Relaxed surfaces of MoTe (P63/m)

Miller indices refer to the conventional cell with roughly a = 15.2 Å, c = 4.5 Å. A slab's termination, or an adsorbate's site, needn't be the most stable one. Unless it was free, the lattice is the bulk crystal's, which may come from another functional.

A (21-30) slab (36 Mo and 36 Te atoms), relaxed in LDA:
72
Lattice="4.5053 0 0 0 39.8292 0 0 0 32.4553" pbc="T T F"
Te 1.126 33.938 7.31
Te 3.379 36.807 8.728
Te 1.126 2.692 8.931
Mo 3.379 34.039 8.977
Te 3.379 31.28 9.085
Mo 1.126 35.416 9.641
Mo 1.126 32.781 9.817
Te 3.379 5.541 10.381
Mo 3.379 2.788 10.598
Te 3.379 0.017 10.65
Mo 3.379 35.502 11.165
Mo 1.126 4.137 11.283
Mo 3.379 32.873 11.341
Mo 1.126 1.504 11.423
Te 1.126 36.992 11.916
Mo 1.126 34.226 12.03
Te 1.126 19.762 12.186
Te 1.126 31.474 12.26
Mo 3.379 4.231 12.81
Mo 3.379 1.564 12.938
Mo 1.126 2.945 13.629
Te 1.126 5.709 13.577
Te 3.379 22.612 13.645
Te 3.379 34.337 13.69
Te 1.126 0.172 13.85
Te 3.379 17.079 13.924
Mo 3.379 19.839 13.853
Te 1.126 28.292 13.885
Mo 1.126 21.207 14.538
Mo 1.126 18.569 14.676
Te 3.379 3.015 15.296
Te 3.379 31.14 15.355
Mo 3.379 28.385 15.547
Te 3.379 25.617 15.619
Mo 3.379 21.27 16.061
Mo 3.379 18.639 16.201
Mo 1.126 29.725 16.254
Mo 1.126 27.094 16.394
Te 1.126 22.747 16.837
Mo 1.126 19.979 16.909
Te 1.126 17.224 17.1
Te 1.126 5.52 17.16
Mo 3.379 29.795 17.779
Mo 3.379 27.157 17.917
Te 1.126 31.285 18.532
Te 3.379 8.363 18.605
Te 3.379 20.072 18.57
Mo 1.126 28.525 18.602
Mo 3.379 5.59 18.827
Te 1.126 14.027 18.765
Te 1.126 25.752 18.811
Te 3.379 2.826 18.878
Mo 1.126 6.971 19.518
Mo 1.126 4.304 19.645
Te 3.379 16.89 20.195
Te 3.379 28.602 20.269
Mo 3.379 14.138 20.425
Te 3.379 11.372 20.539
Mo 3.379 7.03 21.032
Mo 1.126 15.491 21.114
Mo 3.379 4.398 21.172
Mo 1.126 12.862 21.29
Te 1.126 8.517 21.805
Mo 1.126 5.746 21.857
Te 1.126 2.994 22.074
Mo 3.379 15.583 22.638
Mo 3.379 12.948 22.814
Te 1.126 17.084 23.37
Te 3.379 5.843 23.525
Mo 1.126 14.325 23.478
Te 1.126 11.557 23.727
Te 3.379 14.426 25.145

A (11-20) slab (24 Mo and 24 Te atoms), relaxed in LDA:
48
Lattice="4.5053 0 0 0 26.0743 0 0 0 28.3076" pbc="T T F"
Te 1.126 7.879 7.28
Te 1.126 16.627 7.277
Te 3.379 10.964 8.135
Te 3.379 19.696 8.169
Mo 3.379 8.291 8.898
Mo 3.379 17.033 8.897
Mo 1.126 9.768 9.293
Mo 1.126 18.485 9.319
Te 3.379 5.601 9.522
Te 3.379 14.32 9.464
Mo 1.126 15.925 9.947
Mo 1.126 7.212 9.959
Mo 3.379 10.138 10.773
Mo 3.379 18.862 10.801
Te 1.126 11.741 11.233
Te 1.126 20.458 11.278
Mo 3.379 7.588 11.439
Mo 3.379 16.266 11.424
Mo 1.126 17.752 11.846
Mo 1.126 9.044 11.863
Te 1.126 6.383 12.603
Te 1.126 15.067 12.579
Te 3.379 9.467 13.473
Te 3.379 18.135 13.47
Te 1.126 3.571 14.835
Te 1.126 20.977 14.837
Te 3.379 6.654 15.704
Te 3.379 24.044 15.728
Mo 3.379 3.993 16.444
Mo 3.379 21.36 16.462
Mo 1.126 5.449 16.869
Mo 1.126 22.845 16.883
Te 3.379 18.654 17.03
Te 3.379 1.296 17.074
Mo 1.126 2.899 17.534
Mo 1.126 20.249 17.507
Mo 3.379 5.825 18.348
Mo 3.379 23.186 18.36
Te 1.126 7.436 18.785
Te 1.126 24.791 18.843
Mo 3.379 3.269 19.015
Mo 3.379 20.626 18.989
Mo 1.126 4.746 19.41
Mo 1.126 22.079 19.411
Te 1.126 19.416 20.138
Te 1.126 2.073 20.172
Te 3.379 5.158 21.027
Te 3.379 22.485 21.031
